Relaxed structures from a DFT study of these cases:
- an O vacancy with added H near the interface of amorphous Al2O3 on amorphous SiO2
- an O vacancy near the interface of amorphous Al2O3 on amorphous SiO2

They can include metastable forms and reference structures, such as a clean host or a free molecule. Learned potentials proposed many of the starting structures, and made any amorphous part.

A periodic cell (Al52HO147Si35, charge +1), relaxed in r2SCAN:
235
Lattice="11 0 0 0 11 0 0 0 24.3453" pbc="T T T"
Al 2.385 8.404 0.018
Al 5.342 1.005 0.116
Al 2.501 2.919 0.129
O 2.869 6.348 0.185
Si 7.131 7.438 0.217
O 4.191 8.7 0.333
O 1.051 1.958 0.351
Si 8.908 5.175 0.4
O 4.08 2.182 0.502
Al 6.008 4.84 0.568
O 2.384 10.297 0.569
Al 0.881 0.217 0.721
Al 10.526 2.828 0.816
O 9.45 1.556 1.146
O 7.66 4.365 1.134
O 6.074 6.568 1.156
Al 9.859 7.768 1.211
O 8.101 8.331 1.216
Al 3.835 10.009 1.582
O 5.13 0.196 1.725
O 9.529 6.051 1.659
O 1.866 8.008 1.677
O 2.636 3.731 1.755
Al 2.384 6.326 1.916
O 5.442 4.149 2.073
Al 4.178 2.986 2.158
O 10.925 3.565 2.377
Al 8.505 1.292 2.526
O 0.629 10.877 2.476
O 10.526 8.542 2.582
Al 7.413 9.12 2.784
O 7.497 10.863 2.756
Al 5.435 6.798 2.888
O 5.807 8.487 2.936
Al 1.263 9.202 2.853
Al 7.142 4.133 2.983
Al 10.319 5.157 2.993
O 1.188 5.567 2.962
O 7.088 2.295 3.086
Al 5.928 0.882 3.232
Al 1.518 3.719 3.186
O 3.688 6.465 3.163
O 3.067 9.878 3.159
O 4.421 2.02 3.607
O 8.773 4.353 3.723
Al 0.325 0.902 3.866
O 9.61 1.396 3.928
O 1.649 2.034 3.9
O 6.406 5.657 3.906
O 8.398 8.44 4.056
O 10.153 6.295 4.318
Al 10.2 8.022 4.308
O 2.77 4.11 4.422
O 0.976 8.579 4.508
Al 3.867 10.304 4.653
O 5.55 10.851 4.66
Al 3.006 5.805 4.763
Al 3.172 2.376 4.955
Al 9.4 2.497 5.308
O 10.857 3.471 5.351
Al 9.168 5.223 5.367
O 0.264 10.925 5.405
O 3.022 0.569 5.573
O 3.558 8.841 5.62
Al 6.244 5.987 5.722
Al 7.893 8.269 5.748
O 4.412 5.787 5.774
O 8.042 6.448 6.027
Al 1.867 8.376 5.97
O 8.391 3.715 6.11
O 6.127 7.78 6.125
O 7.97 10.096 6.101
Al 6.478 0.067 6.205
O 1.962 6.644 6.162
O 9.814 8.386 6.177
Al 9.686 10.549 6.328
Al 1.61 0.204 6.533
O 9.53 1.342 6.642
O 6.545 1.705 6.583
O 3.543 3.021 6.643
O 10.359 5.547 6.756
Al 4.741 8.539 6.872
Al 0.025 3.979 7.002
O 6.107 4.654 6.976
Al 7.083 3.207 7.138
Al 4.346 4.623 7.206
O 5.612 10.017 7.273
O 1.711 9.589 7.359
O 1.278 1.538 7.61
Al 9.77 6.959 7.559
O 1.569 4.314 7.714
Al 1.781 6.057 7.916
O 10.097 10.572 8.078
Al 10.541 1.393 8.24
Al 2.567 2.861 8.188
O 3.55 5.99 8.25
O 10.158 3.164 8.359
O 0.373 7.179 8.543
O 4.024 8.759 8.534
O 8.839 8.119 8.637
O 8.66 5.715 8.696
O 4.317 3.68 8.911
O 7.338 3.282 8.951
Al 2.506 9.477 8.994
Al 5.697 9.604 9.012
Al 8.918 9.788 9.071
Al 8.946 4.076 9.274
Al 7.734 6.986 9.441
O 7.33 10.349 9.352
O 6.231 7.913 9.657
O 5.103 0.112 9.775
O 2.078 2.66 9.872
Al 5.827 3.626 9.881
Al 3.735 5.417 9.971
O 2.503 10.909 9.984
O 10.932 1.025 10.076
Al 0.066 8.035 10.127
O 1.803 8.376 10.348
O 5.601 5.283 10.433
O 10.012 9.637 10.525
Al 6.716 0.577 10.604
Al 1.665 1.274 10.833
O 9.524 4.1 10.891
O 8.448 0.816 11.009
O 3.965 6.912 11.046
Si 9.925 0.229 11.111
Al 1.815 4.022 11.069
O 6.016 2.365 11.17
O 7.798 6.687 11.169
Al 5.825 6.95 11.243
Al 4.057 10.833 11.166
O 10.382 7.119 11.393
Si 2.899 7.997 11.606
O 3.36 3.889 11.917
H 0.303 5.762 11.945
O 3.708 9.307 11.869
O 5.824 10.86 12.004
O 0.98 2.462 12.112
O 3.079 0.921 12.175
Si 9.016 6.934 12.248
Si 9.035 4.145 12.413
O 0.95 5.158 12.395
O 7.441 4.004 12.49
O 10.555 0.417 12.578
Si 6.363 2.878 12.753
O 6.008 7.696 12.822
O 2.115 7.421 12.886
O 9.287 5.591 13.098
Si 10.883 1.923 13.205
O 8.578 8.149 13.199
O 9.664 2.952 13.267
Si 3.623 3.812 13.493
Si 6.103 0.151 13.575
O 6.882 1.583 13.575
O 5.228 3.647 13.6
Si 1.693 6.042 13.625
Si 3.219 0.948 13.825
Si 7.071 8.323 13.855
O 3.018 2.502 14.246
O 2.929 5.142 14.154
O 6.921 9.924 14.17
O 4.662 0.377 14.261
O 2.121 0.01 14.533
O 0.586 6.373 14.714
O 0.211 1.682 14.753
O 7.042 7.623 15.298
Si 1.016 0.559 15.597
O 0.089 10.378 16.139
Si 10.935 6.487 16.196
O 9.754 5.404 16.425
O 10.31 7.961 16.421
O 1.765 1.252 16.818
Si 6.844 7.778 16.893
O 1.132 6.229 17.232
O 5.369 7.219 17.232
Si 10.627 9.307 17.263
O 7.048 9.362 17.323
O 8.147 1.122 17.627
O 1.663 3.698 17.647
O 7.773 6.675 17.62
Si 8.826 5.468 17.771
O 3.175 8.265 17.89
O 8.2 3.957 17.96
Si 1.826 2.175 18.122
O 9.391 9.883 18.103
Si 7.923 10.529 18.11
Si 1.841 5.19 18.233
O 3.398 5.631 18.255
Si 4.187 7.057 18.285
O 0.708 8.972 18.394
Si 8.003 2.466 18.604
O 3.263 1.975 18.845
O 9.768 6.017 18.976
Si 2.195 8.966 18.959
O 0.708 1.672 19.204
O 6.509 2.249 19.227
O 2.64 10.476 19.203
O 7.241 10.722 19.577
O 1.117 5.2 19.691
O 4.691 7.235 19.83
Si 3.308 0.75 19.909
O 9.037 2.379 19.874
Si 6.312 0.929 20.169
O 4.807 0.395 20.253
Si 10.677 5.695 20.279
O 2.313 8.1 20.325
Si 0.768 1.343 20.809
Si 3.644 7.515 21.045
O 9.727 4.662 21.071
O 2.352 1.154 21.178
Si 9.58 3.093 21.24
O 10.923 0.06 21.281
O 10.995 6.799 21.38
O 0.075 2.567 21.597
O 6.626 1.34 21.671
O 3.354 6.195 21.911
O 4.29 8.63 22.022
O 9.888 8.923 22.15
O 8.582 2.801 22.473
Si 10.075 10.468 22.545
Si 0.011 7.837 22.604
O 8.642 0.178 22.748
Si 7.712 1.488 22.84
O 1.513 8.356 22.899
O 2.484 4.071 23.233
Si 3.422 5.367 23.291
Si 5.043 9.156 23.318
O 5.1 10.729 23.354
O 6.466 8.385 23.479
O 4.954 4.917 23.596
O 8.006 6.244 23.863
O 10.819 10.489 23.965
O 10.517 7.312 24.056
O 6.881 1.718 24.205
O 10.022 4.204 24.205

A periodic cell (Al52HO147Si35, charge +3), relaxed in r2SCAN:
235
Lattice="11 0 0 0 11 0 0 0 24.3453" pbc="T T T"
Al 2.4 8.361 0.036
Al 5.372 1.021 0.111
Al 2.526 2.924 0.157
O 2.909 6.337 0.23
Si 7.126 7.416 0.235
O 1.08 1.963 0.384
Si 8.929 5.163 0.431
O 4.197 8.705 0.356
O 4.108 2.192 0.533
Al 6.05 4.824 0.603
O 2.354 10.274 0.581
Al 0.866 0.22 0.711
Al 10.557 2.831 0.835
O 9.49 1.552 1.165
O 7.697 4.35 1.206
O 6.091 6.551 1.21
Al 9.866 7.757 1.188
O 8.107 8.311 1.221
Al 3.824 10.044 1.556
O 5.141 0.209 1.732
O 9.547 6.041 1.699
O 1.886 7.982 1.709
O 2.667 3.743 1.802
Al 2.422 6.312 1.958
O 5.475 4.148 2.127
Al 4.207 2.982 2.184
O 10.958 3.573 2.412
Al 8.519 1.268 2.515
O 0.625 10.897 2.481
O 10.526 8.551 2.552
Al 7.424 9.108 2.767
Al 1.266 9.223 2.817
O 7.505 10.85 2.757
Al 5.47 6.784 2.931
Al 7.155 4.104 3.017
Al 10.36 5.158 3.021
O 5.836 8.467 2.997
O 7.113 2.273 3.126
O 1.231 5.571 3.051
O 3.06 9.924 3.145
Al 5.944 0.868 3.227
Al 1.556 3.727 3.227
O 3.725 6.454 3.232
O 4.43 2.022 3.65
O 8.794 4.282 3.817
Al 0.335 0.923 3.86
O 9.614 1.389 3.932
O 1.662 2.051 3.957
O 6.407 5.63 4.014
O 8.407 8.446 4.056
O 10.127 6.31 4.332
Al 10.198 8.045 4.272
O 2.818 4.114 4.497
O 0.955 8.608 4.481
Al 3.853 10.354 4.628
O 5.546 10.86 4.664
Al 3.031 5.815 4.801
Al 3.183 2.385 4.997
Al 9.371 2.573 5.226
O 10.865 3.489 5.37
Al 9.16 5.26 5.386
O 0.272 10.96 5.419
O 3.041 0.598 5.633
O 3.534 8.868 5.571
Al 7.892 8.311 5.736
Al 6.227 5.995 5.802
Al 1.851 8.411 5.924
O 4.353 5.872 5.976
O 8.075 6.486 6.144
O 6.139 7.793 6.102
O 7.957 10.131 6.102
Al 6.456 0.089 6.196
O 8.428 3.765 6.209
O 1.939 6.677 6.162
O 9.811 8.421 6.167
Al 9.671 10.604 6.277
Al 1.604 0.221 6.549
O 9.511 1.401 6.611
O 6.502 1.723 6.614
O 3.452 3.061 6.772
O 10.373 5.571 6.795
Al 4.732 8.557 6.787
Al 10.912 3.952 7.025
Al 7.08 3.21 7.141
O 6.063 4.645 7.06
O 5.587 10.023 7.249
Al 4.283 4.62 7.323
O 1.686 9.585 7.336
Al 9.67 6.995 7.493
O 1.233 1.523 7.683
Al 1.592 6.077 7.814
O 1.397 4.318 7.851
O 10.054 10.592 8.049
Al 10.467 1.373 8.222
Al 2.394 2.874 8.232
O 10.121 3.134 8.443
O 4.015 8.68 8.458
O 3.225 5.85 8.563
O 0.275 7.166 8.565
O 8.73 8.119 8.578
O 8.626 5.716 8.768
Al 2.507 9.415 8.927
O 7.383 3.254 8.969
O 4.347 3.731 9.042
Al 5.666 9.565 8.966
Al 8.871 9.778 9.001
Al 8.922 4.091 9.255
O 7.293 10.319 9.329
Al 7.685 7.002 9.469
O 5.075 0.064 9.74
O 6.171 7.91 9.687
Al 5.914 3.628 9.876
O 2.494 10.865 9.901
O 1.944 2.749 9.988
O 10.907 0.985 10.112
Al 3.942 5.286 10.117
Al 0.02 8.054 10.125
O 1.784 8.339 10.272
Al 6.679 0.541 10.547
O 5.726 5.296 10.474
O 9.943 9.625 10.489
Al 1.639 1.155 10.752
O 8.405 0.872 10.907
O 9.755 4.381 10.907
H 10.247 5.243 10.894
Si 9.838 0.201 11.099
O 5.971 2.327 11.103
O 3.917 6.824 11.096
Al 4.071 10.788 11.137
O 7.75 6.743 11.21
Al 5.822 7.018 11.295
O 10.275 7.095 11.322
Al 1.671 3.647 11.509
O 3.382 4.185 11.623
Si 2.841 7.968 11.559
O 3.687 9.261 11.806
O 3.117 0.97 12.033
O 5.817 10.871 11.992
O 7.625 3.862 12.134
O 0.955 2.188 12.239
O 0.969 5.003 12.304
Si 8.969 7.031 12.275
Si 9.127 4.233 12.502
O 10.317 0.342 12.628
Si 6.443 2.894 12.605
O 1.908 7.437 12.739
O 5.977 7.777 12.853
O 9.18 5.677 13.162
O 8.547 8.266 13.193
Si 10.767 1.759 13.32
O 9.751 3.002 13.255
O 5.365 3.886 13.296
Si 3.77 4.091 13.267
O 6.895 1.657 13.523
Si 1.593 6.003 13.45
Si 6.085 0.226 13.56
Si 3.227 1.135 13.684
O 3.097 2.751 13.886
O 3.047 5.365 13.924
Si 7.042 8.404 13.894
O 4.644 0.574 14.192
O 6.86 10.005 14.207
O 2.095 0.257 14.383
O 0.563 6.232 14.631
O 0.02 1.56 14.87
O 7.053 7.661 15.299
Si 1.057 0.543 15.623
Si 10.977 6.407 16.147
O 0.342 10.226 16.13
O 9.785 5.341 16.398
O 10.374 7.895 16.361
O 1.837 1.294 16.772
Si 6.883 7.778 16.914
O 1.204 6.165 17.142
Si 10.713 9.215 17.242
O 5.414 7.218 17.251
O 7.098 9.355 17.331
O 8.188 1.115 17.598
O 7.829 6.657 17.576
O 1.724 3.675 17.659
Si 8.861 5.434 17.752
O 8.211 3.937 17.942
O 3.204 8.234 17.91
O 9.47 9.893 17.983
Si 1.885 2.156 18.135
Si 7.996 10.525 18.092
Si 1.899 5.178 18.212
O 3.457 5.61 18.24
Si 4.231 7.04 18.303
O 0.715 8.843 18.43
Si 8.029 2.446 18.593
O 3.321 1.922 18.838
O 9.81 5.988 18.943
Si 2.211 8.916 18.981
O 0.755 1.632 19.189
O 6.538 2.208 19.212
O 2.625 10.444 19.182
O 7.341 10.711 19.574
O 1.17 5.231 19.661
Si 3.351 0.688 19.895
O 9.076 2.361 19.85
O 4.729 7.211 19.85
O 4.857 0.303 20.201
Si 6.353 0.883 20.152
Si 10.72 5.685 20.253
O 2.349 8.076 20.356
Si 0.811 1.294 20.799
O 9.798 4.633 21.048
Si 3.684 7.497 21.064
O 2.398 1.105 21.165
Si 9.624 3.067 21.218
O 10.963 0.011 21.271
O 0.009 6.798 21.354
O 0.11 2.516 21.585
O 6.625 1.313 21.661
O 3.405 6.189 21.953
O 4.303 8.632 22.038
O 9.886 8.899 22.168
O 8.606 2.796 22.443
Si 10.087 10.449 22.532
Si 0.006 7.803 22.6
O 8.662 0.178 22.722
Si 7.732 1.486 22.811
O 1.501 8.313 22.938
O 2.499 4.077 23.269
Si 3.458 5.358 23.325
Si 5.051 9.154 23.333
O 5.103 10.727 23.382
O 6.464 8.364 23.502
O 4.98 4.891 23.648
O 7.979 6.195 23.901
O 10.486 7.24 24.039
O 10.809 10.482 23.966
O 6.915 1.725 24.193
O 10.037 4.195 24.23

A periodic cell (Al52HO147Si35, charge +2, net moment 1 μB), relaxed in r2SCAN:
235
Lattice="11 0 0 0 11 0 0 0 24.3453" pbc="T T T"
Al 2.394 8.353 0.05
Al 5.356 1.024 0.114
Al 2.5 2.93 0.17
Si 7.111 7.425 0.238
O 2.892 6.337 0.257
O 4.192 8.709 0.332
O 1.057 1.956 0.352
Si 8.899 5.167 0.435
O 4.092 2.202 0.521
Al 6.008 4.84 0.599
O 2.357 10.272 0.56
Al 0.864 0.207 0.682
Al 10.531 2.823 0.808
O 9.456 1.541 1.11
O 7.655 4.353 1.181
O 6.068 6.562 1.205
Al 9.844 7.747 1.233
O 8.09 8.317 1.228
Al 3.812 10.03 1.559
O 5.115 0.207 1.724
O 9.511 6.031 1.708
O 1.885 7.988 1.723
O 2.632 3.717 1.819
Al 2.395 6.311 1.994
O 5.436 4.16 2.115
Al 4.182 2.981 2.183
O 10.934 3.543 2.387
O 0.626 10.882 2.449
Al 8.492 1.269 2.47
O 10.521 8.556 2.578
O 7.481 10.85 2.735
Al 7.394 9.11 2.776
Al 1.259 9.21 2.848
Al 5.436 6.784 2.942
Al 7.121 4.109 3.007
Al 10.334 5.128 3.019
O 1.182 5.548 3.025
O 5.795 8.474 2.976
O 7.087 2.275 3.087
O 3.051 9.908 3.145
Al 5.927 0.867 3.221
Al 1.512 3.714 3.261
O 3.693 6.44 3.271
O 4.429 2.021 3.637
Al 0.319 0.914 3.821
O 8.766 4.256 3.788
O 9.607 1.4 3.866
O 1.655 2.028 3.957
O 6.394 5.63 3.992
O 8.386 8.446 4.045
O 10.085 6.311 4.295
Al 10.189 8.041 4.297
O 2.789 4.099 4.514
O 0.978 8.549 4.501
Al 3.859 10.309 4.63
O 5.54 10.855 4.657
Al 3.036 5.787 4.882
Al 3.201 2.364 4.988
Al 9.359 2.636 5.121
O 10.858 3.577 5.236
O 0.247 10.912 5.346
Al 9.143 5.288 5.383
O 3.037 0.564 5.599
O 3.541 8.84 5.587
Al 7.89 8.311 5.736
Al 6.235 5.996 5.801
O 4.386 5.838 5.992
Al 1.86 8.344 5.963
O 8.044 6.49 6.108
O 6.131 7.809 6.08
O 9.794 8.412 6.145
O 7.95 10.145 6.061
Al 6.457 0.104 6.19
O 8.45 3.786 6.169
Al 9.644 10.658 6.223
O 1.966 6.633 6.252
Al 1.585 0.153 6.476
O 9.537 1.453 6.505
O 6.55 1.742 6.57
O 3.575 3.003 6.749
O 10.369 5.606 6.761
Al 4.751 8.568 6.807
Al 10.946 4.001 6.913
O 6.116 4.651 7.047
Al 7.133 3.221 7.14
O 1.704 9.568 7.33
O 5.608 10.039 7.262
Al 4.35 4.604 7.382
O 1.215 1.495 7.535
Al 9.72 7.022 7.519
O 1.491 4.28 7.648
Al 2.377 2.791 8.044
Al 1.63 6.025 7.986
O 10.031 10.655 7.984
Al 10.475 1.427 8.132
O 10.191 3.184 8.337
O 0.309 7.279 8.507
O 4.059 8.677 8.475
O 3.319 5.804 8.568
O 8.753 8.17 8.561
O 8.707 5.762 8.758
O 7.472 3.279 8.928
Al 2.543 9.404 8.922
Al 5.715 9.581 8.989
Al 8.907 9.824 8.991
O 4.51 3.761 9.082
Al 9.03 4.12 9.272
O 7.332 10.374 9.329
Al 7.776 7.031 9.498
O 6.246 7.927 9.716
O 5.107 0.071 9.77
O 2.111 2.635 9.784
Al 6.058 3.662 9.904
O 2.512 10.844 9.896
O 10.946 1.056 10.012
Al 0.084 8.121 10.096
O 1.031 5.264 10.222
Al 3.998 5.271 10.156
O 1.853 8.319 10.272
O 10.045 9.686 10.427
Al 6.728 0.564 10.595
O 5.793 5.287 10.579
Al 1.682 1.184 10.707
H 0.347 5.767 10.702
O 9.511 4.061 10.917
O 8.463 0.807 11.009
Al 1.546 3.8 10.98
Si 9.945 0.253 11.054
O 6.163 2.363 11.132
O 4.008 6.837 11.087
Al 4.071 10.78 11.144
O 7.85 6.766 11.233
Al 5.906 7.001 11.323
O 10.387 7.219 11.344
O 3.141 4.272 11.644
Si 2.902 7.939 11.558
O 3.709 9.256 11.837
O 3.049 0.936 12.042
O 5.814 10.894 12.011
O 0.933 2.519 12.054
Si 9.101 6.995 12.288
Si 9.055 4.188 12.445
O 10.617 0.437 12.51
O 7.465 4.073 12.598
Si 6.399 2.91 12.71
O 2.007 7.339 12.744
O 6.031 7.749 12.889
O 9.422 5.622 13.08
Si 10.863 1.925 13.199
O 5.112 3.705 13.243
O 9.665 2.962 13.271
Si 3.537 3.987 13.256
O 8.616 8.177 13.272
Si 6.079 0.207 13.585
O 6.854 1.647 13.601
Si 3.18 1.054 13.701
O 2.917 2.644 13.934
Si 7.102 8.373 13.921
O 3.013 5.26 14.067
O 4.614 0.521 14.195
Si 2.183 6.67 14.245
O 6.89 9.984 14.199
O 2.104 0.094 14.402
O 0.207 1.694 14.735
O 0.67 6.383 14.764
O 7.06 7.679 15.361
Si 1.05 0.573 15.558
O 0.143 10.392 16.12
Si 10.971 6.488 16.241
O 9.759 5.434 16.431
O 10.382 7.977 16.473
O 1.884 1.27 16.718
Si 6.85 7.781 16.965
O 1.135 6.172 17.299
O 5.393 7.157 17.278
Si 10.665 9.35 17.279
O 7.027 9.363 17.405
O 8.128 1.131 17.621
O 1.589 3.627 17.699
O 7.818 6.701 17.671
Si 8.847 5.467 17.793
O 8.201 3.962 17.937
O 3.115 8.077 17.852
Si 1.829 2.094 18.1
O 9.401 9.918 18.077
Si 7.924 10.549 18.142
Si 1.84 5.111 18.284
O 3.419 5.496 18.26
Si 4.183 6.939 18.297
O 0.753 9.09 18.422
Si 8.004 2.479 18.596
O 3.239 1.946 18.879
Si 2.259 8.928 18.915
O 9.794 5.947 19.02
O 2.928 10.375 19.013
O 0.698 1.427 19.076
O 6.513 2.282 19.228
O 7.268 10.77 19.619
O 1.147 5.152 19.751
O 4.653 7.167 19.844
Si 3.347 0.662 19.871
O 9.053 2.382 19.852
Si 6.34 0.986 20.206
Si 10.697 5.631 20.332
O 2.322 8.145 20.335
O 4.837 0.468 20.352
Si 0.728 1.192 20.704
O 2.278 0.863 21.091
O 9.749 4.604 21.142
Si 3.633 7.521 21.063
O 10.716 0.066 21.239
Si 9.672 3.018 21.223
O 0.217 2.549 21.405
O 0.022 6.742 21.422
O 6.694 1.449 21.686
O 3.339 6.229 21.973
O 4.312 8.649 22.004
O 9.887 8.85 22.163
O 8.829 2.582 22.529
Si 9.987 10.405 22.542
Si 0.018 7.787 22.636
O 8.504 10.989 22.82
Si 7.761 1.419 22.881
O 1.515 8.312 22.938
O 2.479 4.087 23.281
Si 3.425 5.376 23.334
Si 5.048 9.164 23.314
O 5.125 10.738 23.361
O 6.454 8.364 23.492
O 4.959 4.92 23.625
O 7.979 6.218 23.898
O 10.804 10.502 23.916
O 10.512 7.27 24.092
O 6.909 1.723 24.228
O 10.014 4.211 24.229

A periodic cell (Al52HO147Si35, charge +2, net moment 1 μB), relaxed in r2SCAN:
235
Lattice="11 0 0 0 11 0 0 0 24.3453" pbc="T T T"
Al 2.4 8.372 0.044
Al 5.362 1.025 0.122
Al 2.516 2.932 0.166
O 2.902 6.345 0.242
Si 7.118 7.426 0.236
O 1.07 1.966 0.366
Si 8.911 5.17 0.418
O 4.199 8.71 0.361
O 4.101 2.201 0.532
Al 6.027 4.838 0.6
O 2.366 10.283 0.573
Al 0.873 0.222 0.699
Al 10.543 2.833 0.819
O 9.469 1.555 1.132
O 7.674 4.355 1.175
O 6.082 6.562 1.208
Al 9.852 7.767 1.202
O 8.094 8.325 1.223
Al 3.824 10.042 1.571
O 5.13 0.217 1.739
O 9.532 6.049 1.678
O 1.884 7.996 1.714
O 2.655 3.736 1.807
Al 2.408 6.323 1.973
O 5.458 4.157 2.119
Al 4.196 2.986 2.19
O 10.946 3.564 2.392
Al 8.51 1.277 2.494
O 0.627 10.898 2.463
O 10.517 8.565 2.56
O 7.497 10.857 2.75
Al 7.408 9.117 2.776
Al 1.259 9.225 2.831
Al 5.456 6.793 2.94
Al 7.143 4.116 3.006
Al 10.34 5.156 2.998
O 1.202 5.565 3.015
O 5.811 8.482 2.981
O 7.105 2.283 3.106
Al 5.941 0.879 3.236
Al 1.533 3.728 3.233
O 3.71 6.456 3.248
O 3.055 9.928 3.152
O 4.433 2.034 3.654
Al 0.334 0.922 3.848
O 8.781 4.321 3.755
O 9.615 1.392 3.896
O 1.666 2.044 3.941
O 6.391 5.633 4.005
O 8.388 8.434 4.05
O 10.119 6.314 4.304
Al 10.191 8.044 4.281
O 2.795 4.117 4.498
O 0.964 8.585 4.481
Al 3.861 10.345 4.637
O 5.549 10.872 4.672
Al 3.048 5.806 4.837
Al 3.181 2.384 5.001
Al 9.375 2.539 5.223
O 10.86 3.479 5.317
Al 9.146 5.259 5.353
O 0.27 10.938 5.386
O 3.037 0.59 5.619
O 3.54 8.856 5.567
Al 7.888 8.298 5.74
Al 6.234 5.98 5.809
Al 1.856 8.398 5.93
O 4.371 5.841 5.992
O 8.41 3.748 6.128
O 8.064 6.474 6.125
O 6.131 7.783 6.087
O 9.809 8.424 6.147
O 7.949 10.118 6.088
Al 6.462 0.091 6.216
O 1.961 6.669 6.175
Al 9.671 10.565 6.267
Al 1.597 0.2 6.526
O 9.508 1.367 6.576
O 6.528 1.721 6.648
O 10.365 5.569 6.737
O 3.474 3.042 6.765
Al 4.734 8.546 6.792
Al 10.922 3.963 6.971
O 6.094 4.634 7.062
Al 7.132 3.21 7.169
O 5.588 10.009 7.248
O 1.695 9.578 7.329
Al 4.319 4.59 7.359
Al 9.679 6.95 7.523
O 1.226 1.511 7.63
O 1.418 4.318 7.771
Al 1.633 6.068 7.841
O 10.059 10.583 8.027
Al 10.47 1.371 8.199
Al 2.367 2.854 8.187
O 10.131 3.129 8.347
O 0.295 7.162 8.545
O 4.015 8.665 8.454
O 3.261 5.808 8.566
O 8.735 8.115 8.552
O 8.694 5.707 8.771
Al 2.517 9.424 8.931
O 7.452 3.281 8.97
O 4.409 3.708 9.047
Al 5.682 9.538 8.97
Al 8.887 9.77 8.998
Al 9.038 4.081 9.337
O 7.302 10.307 9.311
Al 7.73 6.982 9.475
O 5.081 0.038 9.729
O 6.194 7.877 9.669
O 1.921 2.754 9.92
Al 5.982 3.628 9.878
O 2.494 10.88 9.893
O 10.915 0.995 10.072
Al 3.931 5.225 10.15
Al 0.043 8.044 10.127
O 1.808 8.33 10.262
Al 6.689 0.533 10.538
O 5.724 5.269 10.509
O 9.973 9.635 10.454
H 1.115 5.461 10.608
Al 1.65 1.194 10.751
O 8.415 0.832 10.91
O 9.828 4.07 10.893
Si 9.866 0.203 11.074
O 6.012 2.3 11.076
O 3.932 6.803 11.085
Al 4.072 10.786 11.126
O 7.781 6.734 11.206
Al 5.846 6.98 11.287
Al 1.445 3.766 11.354
O 10.323 7.203 11.389
Si 2.867 7.949 11.548
O 3.244 4.175 11.602
O 3.7 9.251 11.784
O 3.109 0.955 12.033
O 5.817 10.86 11.977
O 0.941 2.247 12.188
O 7.597 3.899 12.173
Si 9.016 6.975 12.28
Si 9.178 4.166 12.377
O 0.897 4.996 12.465
O 10.378 0.341 12.594
Si 6.444 2.892 12.591
O 1.957 7.423 12.749
O 5.976 7.756 12.841
O 9.234 5.601 13.101
O 5.279 3.824 13.218
Si 3.681 4.029 13.221
O 8.552 8.179 13.238
Si 10.77 1.787 13.281
O 9.696 2.964 13.294
Si 6.093 0.211 13.542
O 6.88 1.649 13.518
Si 1.617 6.028 13.516
Si 3.228 1.1 13.683
O 3.062 2.701 13.92
O 3.044 5.322 13.948
Si 7.045 8.373 13.881
O 4.648 0.534 14.183
O 6.88 9.986 14.176
O 2.121 0.189 14.393
O 0.615 6.324 14.707
O 0.071 1.564 14.826
O 6.996 7.669 15.313
Si 1.071 0.541 15.595
O 0.318 10.259 16.148
Si 10.973 6.45 16.193
O 9.786 5.374 16.427
O 10.348 7.926 16.415
O 1.852 1.297 16.75
Si 6.854 7.791 16.92
O 1.172 6.2 17.224
O 5.395 7.214 17.284
Si 10.69 9.26 17.264
O 7.07 9.37 17.347
O 8.149 1.14 17.602
O 7.816 6.686 17.592
O 1.694 3.683 17.657
Si 8.848 5.463 17.766
O 3.167 8.212 17.912
O 8.194 3.965 17.953
O 9.442 9.933 18.004
Si 1.872 2.158 18.107
Si 7.962 10.548 18.096
Si 1.869 5.173 18.247
O 3.431 5.599 18.285
Si 4.203 7.032 18.322
O 0.693 8.904 18.46
Si 8.008 2.473 18.594
O 3.301 1.944 18.835
O 9.784 6.005 18.976
Si 2.199 8.93 18.98
O 0.741 1.614 19.154
O 6.52 2.245 19.227
O 2.663 10.446 19.157
O 7.312 10.739 19.581
O 1.133 5.189 19.695
O 9.059 2.378 19.849
Si 3.339 0.706 19.886
O 4.7 7.224 19.867
O 4.842 0.35 20.229
Si 6.339 0.919 20.165
Si 10.691 5.679 20.281
O 2.325 8.102 20.365
Si 0.787 1.31 20.768
O 2.366 1.096 21.148
O 9.74 4.648 21.075
Si 3.656 7.516 21.078
Si 9.615 3.074 21.218
O 10.902 0.058 21.252
O 0.014 6.778 21.386
O 0.125 2.563 21.537
O 6.627 1.343 21.672
O 3.373 6.206 21.962
O 4.288 8.647 22.046
O 9.906 8.905 22.138
O 8.643 2.75 22.466
Si 10.07 10.454 22.521
Si 0.015 7.815 22.607
O 8.621 0.13 22.74
Si 7.73 1.467 22.831
O 1.514 8.32 22.938
O 2.488 4.086 23.277
Si 3.44 5.37 23.331
Si 5.046 9.163 23.338
O 5.104 10.736 23.383
O 6.457 8.371 23.498
O 4.969 4.91 23.635
O 7.977 6.218 23.889
O 10.82 10.501 23.937
O 10.488 7.286 24.051
O 6.909 1.718 24.206
O 10.025 4.206 24.218
